Relaxed surfaces of FeMn3Os4 (Im-3m)

Miller indices refer to the conventional cell with roughly a = 6.0 Å. A slab's termination, or an adsorbate's site, needn't be the most stable one. Unless it was free, the lattice is the bulk crystal's, which may come from another functional.

A (110) slab (3 Fe, 9 Mn and 12 Os atoms, net moment 36.4 μB), relaxed in r2SCAN with the first 12 atoms held:
24
Lattice="5.1799 0 0 -1.7266 4.8837 0 0 0 24.9534" pbc="T T F"
Mn 3.555 1.149 5.753
Mn -0.102 3.735 5.753
Os 0.949 1.343 6.124
Os 2.504 3.541 6.124
Mn 0 0 8.037
Os 2.59 0 8.039
Os -0.863 2.442 8.039
Fe 1.727 2.442 8.135
Os 0.863 1.221 10.169
Mn 3.453 1.221 10.169
Mn 0 3.663 10.169
Os 2.59 3.663 10.169
Fe 0 0 12.29
Os 2.59 0 12.26
Os -0.863 2.442 12.26
Mn 1.727 2.442 12.314
Os 0.855 1.209 14.408
Mn 3.451 1.222 14.372
Mn 0.002 3.661 14.372
Os 2.598 3.674 14.408
Os 2.59 0 16.34
Os -0.863 2.442 16.34
Fe 1.727 2.442 16.561
Mn 0 0 16.715

A (110) slab (3 Fe, 9 Mn and 12 Os atoms, net moment 36.4 μB), relaxed in r2SCAN with the first 12 atoms held:
24
Lattice="5.1799 0 0 -1.7266 4.8837 0 0 0 24.9534" pbc="T T F"
Mn 0 0 5.744
Fe 1.727 2.442 5.897
Os 2.59 0 6.106
Os -0.863 2.442 6.106
Os 0.856 1.211 8.053
Mn 3.452 1.222 8.07
Mn 0.001 3.662 8.07
Os 2.597 3.673 8.053
Fe 0 0 10.169
Os 2.59 0 10.169
Os -0.863 2.442 10.169
Mn 1.727 2.442 10.169
Os 0.853 1.207 12.244
Os 2.6 3.677 12.244
Mn 3.449 1.224 12.32
Mn 0.005 3.659 12.32
Fe 1.727 2.442 14.298
Mn 0 0 14.404
Os 2.59 0 14.429
Os -0.863 2.442 14.429
Os 0.952 1.346 16.318
Os 2.502 3.538 16.318
Mn 3.557 1.147 16.712
Mn -0.104 3.736 16.712

A (110) slab with N added as an adsorbate (9 Fe, 27 Mn, 1 N and 36 Os atoms, net moment 109.1 μB), relaxed in r2SCAN with the first 36 atoms held:
73
Lattice="-6.9065 4.8837 0 -1.7266 -9.7673 0 0 0 24.9534" pbc="T T F"
Mn -3.453 -4.884 5.744
Mn -5.18 0 5.744
Mn 0 0 5.744
Fe -6.907 -2.442 5.897
Fe -1.727 -2.442 5.897
Fe -3.453 2.442 5.897
Os -2.59 -7.325 6.106
Os -6.043 -4.884 6.106
Os -0.863 -4.884 6.106
Os -4.317 -2.442 6.106
Os -2.59 0 6.106
Os -6.043 2.442 6.106
Os -4.31 -6.095 8.053
Mn -1.725 -6.106 8.07
Os -7.777 -3.673 8.053
Mn -5.181 -3.662 8.07
Os -2.597 -3.673 8.053
Os -6.036 -1.211 8.053
Mn -3.452 -1.222 8.07
Os -0.856 -1.211 8.053
Mn -6.908 1.222 8.07
Os -4.324 1.211 8.053
Mn -1.728 1.222 8.07
Mn -5.178 3.662 8.07
Os -2.59 -7.325 10.169
Os -6.043 -4.884 10.169
Fe -3.453 -4.884 10.169
Os -0.863 -4.884 10.169
Mn -6.907 -2.442 10.169
Os -4.317 -2.442 10.169
Mn -1.727 -2.442 10.169
Fe -5.18 0 10.169
Os -2.59 0 10.169
Fe 0 0 10.169
Os -6.043 2.442 10.169
Mn -3.453 2.442 10.169
Os -4.302 -6.084 12.228
Os -7.785 -3.684 12.228
Os -2.596 -3.671 12.248
Os -0.858 -1.213 12.247
Mn -1.716 -6.106 12.312
Mn -5.185 -3.653 12.312
Os -6.032 -1.205 12.252
Mn -3.447 -1.225 12.332
Mn -6.912 1.225 12.332
Os -4.328 1.205 12.252
Mn -1.738 1.222 12.312
Mn -5.175 3.653 12.312
Fe -5.166 -7.305 14.291
Fe -6.921 -2.462 14.291
Fe -1.727 -2.442 14.322
Os -2.59 -7.326 14.401
Os -6.043 -4.884 14.401
Mn -3.449 -4.878 14.383
Os -0.866 -4.9 14.438
Os -4.331 -2.449 14.438
Mn -5.18 0 14.398
Os -2.588 0.016 14.438
Mn -0.004 -0.006 14.383
Os -6.029 2.449 14.438
Os -4.365 -6.173 16.3
Os -7.722 -3.595 16.3
Os -2.531 -3.579 16.325
Os -6.162 -1.388 16.344
Os -0.923 -1.305 16.325
Os -4.198 1.388 16.345
Mn -3.341 -8.577 16.694
Mn -1.839 -6.074 16.694
Mn -6.973 -6.009 16.694
Mn -5.114 -3.759 16.694
Mn -3.498 -1.189 16.746
Mn -6.861 1.189 16.746
N -5.18 -0.001 17.256

A (110) slab with O added as an adsorbate (9 Fe, 27 Mn, 1 O and 36 Os atoms, net moment 108.4 μB), relaxed in r2SCAN with the first 36 atoms held:
73
Lattice="-6.9065 4.8837 0 -1.7266 -9.7673 0 0 0 24.9534" pbc="T T F"
Mn -3.453 -4.884 5.744
Mn -5.18 0 5.744
Mn 0 0 5.744
Fe -6.907 -2.442 5.897
Fe -1.727 -2.442 5.897
Fe -3.453 2.442 5.897
Os -2.59 -7.325 6.106
Os -6.043 -4.884 6.106
Os -0.863 -4.884 6.106
Os -4.317 -2.442 6.106
Os -2.59 0 6.106
Os -6.043 2.442 6.106
Os -4.31 -6.095 8.053
Mn -1.725 -6.106 8.07
Os -7.777 -3.673 8.053
Mn -5.181 -3.662 8.07
Os -2.597 -3.673 8.053
Os -6.036 -1.211 8.053
Mn -3.452 -1.222 8.07
Os -0.856 -1.211 8.053
Mn -6.908 1.222 8.07
Os -4.324 1.211 8.053
Mn -1.728 1.222 8.07
Mn -5.178 3.662 8.07
Os -2.59 -7.325 10.169
Os -6.043 -4.884 10.169
Fe -3.453 -4.884 10.169
Os -0.863 -4.884 10.169
Mn -6.907 -2.442 10.169
Os -4.317 -2.442 10.169
Mn -1.727 -2.442 10.169
Fe -5.18 0 10.169
Os -2.59 0 10.169
Fe 0 0 10.169
Os -6.043 2.442 10.169
Mn -3.453 2.442 10.169
Os -4.3 -6.097 12.241
Os -2.603 -3.674 12.237
Os -6.035 -1.214 12.248
Os -4.327 1.213 12.236
Mn -6.899 -6.104 12.319
Mn -1.714 -6.105 12.32
Os -7.782 -3.675 12.252
Mn -5.189 -3.664 12.321
Mn -3.444 -1.22 12.309
Os -0.849 -1.205 12.251
Mn -6.917 1.219 12.315
Mn -1.732 1.217 12.317
Fe -6.906 -2.458 14.33
Fe -1.733 -2.447 14.295
Fe -3.455 2.434 14.297
Os -2.601 -7.319 14.409
Mn -8.622 -4.87 14.428
Os -6.04 -4.888 14.432
Mn -3.449 -4.877 14.379
Os -0.872 -4.895 14.447
Os -4.315 -2.43 14.414
Mn -5.178 0.011 14.37
Os -2.583 0.007 14.438
Os -6.056 2.446 14.416
Os -4.44 -6.156 16.279
Os -2.534 -3.562 16.313
Os -6.096 -1.25 16.293
Os -0.98 -1.344 16.311
Os -4.275 1.323 16.305
Os -7.727 -3.542 16.366
Mn -5.12 -3.669 16.658
Mn -3.55 -1.15 16.726
Mn -6.835 1.183 16.724
Mn -1.721 1.153 16.723
Mn -5.309 3.704 16.683
Mn -1.821 -5.997 16.756
O -2.054 -7.689 17.693

A (110) slab with O added as an adsorbate (9 Fe, 27 Mn, 1 O and 36 Os atoms, net moment 108.6 μB), relaxed in r2SCAN with the first 36 atoms held:
73
Lattice="-6.9065 4.8837 0 -1.7266 -9.7673 0 0 0 24.9534" pbc="T T F"
Mn -1.828 -6.033 5.753
Mn -5.078 -3.735 5.753
Mn -3.555 -1.149 5.753
Mn -6.805 1.149 5.753
Mn -1.625 1.149 5.753
Mn -5.282 3.735 5.753
Os -4.403 -6.226 6.124
Os -7.684 -3.541 6.124
Os -2.504 -3.541 6.124
Os -6.129 -1.343 6.124
Os -0.949 -1.343 6.124
Os -4.231 1.343 6.124
Os -2.59 -7.325 8.039
Os -6.043 -4.884 8.039
Mn -3.453 -4.884 8.037
Os -0.863 -4.884 8.039
Os -4.317 -2.442 8.039
Mn -5.18 0 8.037
Os -2.59 0 8.039
Mn 0 0 8.037
Os -6.043 2.442 8.039
Fe -6.907 -2.442 8.135
Fe -1.727 -2.442 8.135
Fe -3.453 2.442 8.135
Os -4.317 -6.105 10.169
Mn -1.727 -6.105 10.169
Os -7.77 -3.663 10.169
Mn -5.18 -3.663 10.169
Os -2.59 -3.663 10.169
Os -6.043 -1.221 10.169
Mn -3.453 -1.221 10.169
Os -0.863 -1.221 10.169
Mn -6.907 1.221 10.169
Os -4.317 1.221 10.169
Mn -1.727 1.221 10.169
Mn -5.18 3.663 10.169
Mn -5.177 -7.321 12.312
Os -2.587 -7.325 12.273
Os -6.054 -4.877 12.257
Fe -3.458 -4.888 12.294
Os -0.873 -4.889 12.267
Mn -6.906 -2.432 12.312
Os -4.314 -2.445 12.255
Mn -1.725 -2.438 12.306
Fe -5.187 -0.007 12.29
Os -2.592 0.003 12.266
Fe -0.009 -0.001 12.29
Os -6.04 2.44 12.253
Mn -6.906 1.225 14.349
Mn -3.454 -8.537 14.394
Os -4.314 -6.087 14.409
Mn -1.734 -6.117 14.418
Os -7.762 -3.68 14.384
Mn -5.18 -3.653 14.358
Os -2.59 -3.675 14.397
Os -6.046 -1.225 14.431
Mn -3.456 -1.23 14.364
Os -0.849 -1.203 14.419
Os -4.324 1.205 14.394
Mn -5.184 3.654 14.36
Os -5.971 -4.931 16.306
Os -4.303 -2.465 16.336
Os -7.708 0.05 16.336
Os -2.593 -0.048 16.34
Os -6.032 2.413 16.335
Os -2.608 -7.358 16.389
Fe -3.442 2.39 16.547
Fe -6.863 -2.436 16.628
Fe -1.718 -2.444 16.565
Mn -3.393 -4.887 16.686
Mn -5.139 -0.003 16.709
Mn -6.887 4.821 16.731
O -8.264 -3.276 17.665

A (110) slab (9 Fe, 27 Mn and 36 Os atoms, net moment 108.9 μB), relaxed in r2SCAN with the first 36 atoms held:
72
Lattice="-6.9065 4.8837 0 -1.7266 -9.7673 0 0 0 24.9534" pbc="T T F"
Mn -3.453 -4.884 5.744
Mn -5.18 0 5.744
Mn 0 0 5.744
Fe -6.907 -2.442 5.897
Fe -1.727 -2.442 5.897
Fe -3.453 2.442 5.897
Os -2.59 -7.325 6.106
Os -6.043 -4.884 6.106
Os -0.863 -4.884 6.106
Os -4.317 -2.442 6.106
Os -2.59 0 6.106
Os -6.043 2.442 6.106
Os -4.31 -6.095 8.053
Mn -1.725 -6.106 8.07
Os -7.777 -3.673 8.053
Mn -5.181 -3.662 8.07
Os -2.597 -3.673 8.053
Os -6.036 -1.211 8.053
Mn -3.452 -1.222 8.07
Os -0.856 -1.211 8.053
Mn -6.908 1.222 8.07
Os -4.324 1.211 8.053
Mn -1.728 1.222 8.07
Mn -5.178 3.662 8.07
Os -2.59 -7.325 10.169
Os -6.043 -4.884 10.169
Fe -3.453 -4.884 10.169
Os -0.863 -4.884 10.169
Mn -6.907 -2.442 10.169
Os -4.317 -2.442 10.169
Mn -1.727 -2.442 10.169
Fe -5.18 0 10.169
Os -2.59 0 10.169
Fe 0 0 10.169
Os -6.043 2.442 10.169
Mn -3.453 2.442 10.169
Os -4.304 -6.09 12.243
Os -7.78 -3.679 12.243
Os -2.6 -3.679 12.243
Os -6.031 -1.207 12.243
Os -0.851 -1.206 12.243
Os -4.326 1.204 12.243
Mn -1.719 -6.11 12.318
Mn -5.184 -3.66 12.317
Mn -3.446 -1.226 12.318
Mn -6.911 1.224 12.317
Mn -1.731 1.224 12.317
Mn -5.173 3.658 12.318
Fe -6.906 -2.442 14.294
Fe -1.726 -2.443 14.294
Fe -3.452 2.441 14.294
Os -2.59 -7.326 14.424
Os -6.043 -4.884 14.424
Mn -3.453 -4.884 14.405
Os -0.863 -4.884 14.424
Os -4.317 -2.442 14.424
Mn -5.179 -0.001 14.405
Os -2.589 0 14.424
Os -6.043 2.441 14.424
Mn -6.906 4.883 14.406
Os -4.412 -6.234 16.316
Os -7.679 -3.53 16.316
Os -2.499 -3.53 16.317
Os -6.138 -1.35 16.316
Os -0.959 -1.351 16.317
Os -4.226 1.354 16.316
Mn -1.839 -6.025 16.707
Mn -5.071 -3.739 16.707
Mn -3.566 -1.142 16.707
Mn -6.798 1.144 16.707
Mn -1.618 1.144 16.707
Mn -5.293 3.741 16.707
